Relaxed crystal structures

Ag2BeCl4 (I-42m), relaxed in r2SCAN+rVV10:
{"group": "I-42m", "cell": {"a": 5.755, "c": 10.354}, "sites": [["Ag", "4d", 0, 0.5, 0.25], ["Be", "2a", 0, 0, 0], ["Cl", "8i", 0.2129, 0.2129, 0.102]]}

AgMnO4 (I-42m), relaxed in r2SCAN+rVV10:
{"group": "I-42m", "cell": {"a": 4.8, "c": 6.799}, "sites": [["Ag", "2b", 0, 0, 0.5], ["Mn", "2a", 0, 0, 0], ["O", "8i", 0.1937, 0.1937, 0.1363]]}

KAg2PS4 (I-42m), relaxed in r2SCAN+rVV10:
{"group": "I-42m", "cell": {"a": 6.625, "c": 8.054}, "sites": [["K", "2b", 0, 0, 0.5], ["Ag", "4d", 0, 0.5, 0.25], ["P", "2a", 0, 0, 0], ["S", "8i", 0.1822, 0.1822, 0.1417]]}

KAg2VS4 (I-42m), relaxed in r2SCAN+rVV10:
{"group": "I-42m", "cell": {"a": 6.647, "c": 8.251}, "sites": [["K", "2b", 0, 0, 0.5], ["Ag", "4d", 0, 0.5, 0.25], ["V", "2a", 0, 0, 0], ["S", "8i", 0.1889, 0.1889, 0.1494]]}

AgAlSi2P4 (I-42m), relaxed in r2SCAN+rVV10:
{"group": "I-42m", "cell": {"a": 5.281, "c": 11.139}, "sites": [["Ag", "2a", 0, 0, 0], ["Al", "2b", 0, 0, 0.5], ["Si", "4d", 0, 0.5, 0.25], ["P", "8i", 0.2566, 0.2566, 0.1329]]}

Ag2WS4 (I-42m), relaxed in r2SCAN+rVV10:
{"group": "I-42m", "cell": {"a": 5.911, "c": 9.597}, "sites": [["Ag", "4c", 0, 0.5, 0], ["W", "2a", 0, 0, 0], ["S", "8i", 0.2115, 0.2115, 0.1429]]}

AgTcO4 (I-42m), relaxed in r2SCAN:
{"group": "I-42m", "cell": {"a": 5.038, "c": 7.14}, "sites": [["Ag", "2b", 0, 0, 0.5], ["Tc", "2a", 0, 0, 0], ["O", "8i", 0.1989, 0.1989, 0.1369]]}

AgTcO4 (I-42m), relaxed in r2SCAN+rVV10:
{"group": "I-42m", "cell": {"a": 5.008, "c": 6.951}, "sites": [["Ag", "2b", 0, 0, 0.5], ["Tc", "2a", 0, 0, 0], ["O", "8i", 0.1998, 0.1998, 0.1411]]}

Ag2CdI4 (I-42m), relaxed in r2SCAN+rVV10:
{"group": "I-42m", "cell": {"a": 6.386, "c": 12.574}, "sites": [["Ag", "4d", 0, 0.5, 0.25], ["Cd", "2a", 0, 0, 0], ["I", "8i", 0.2661, 0.2661, 0.116]]}

AgIO4 (I-42m), relaxed in r2SCAN+rVV10:
{"group": "I-42m", "cell": {"a": 5.161, "c": 6.867}, "sites": [["Ag", "2b", 0, 0, 0.5], ["I", "2a", 0, 0, 0], ["O", "8i", 0.2007, 0.2007, 0.1485]]}
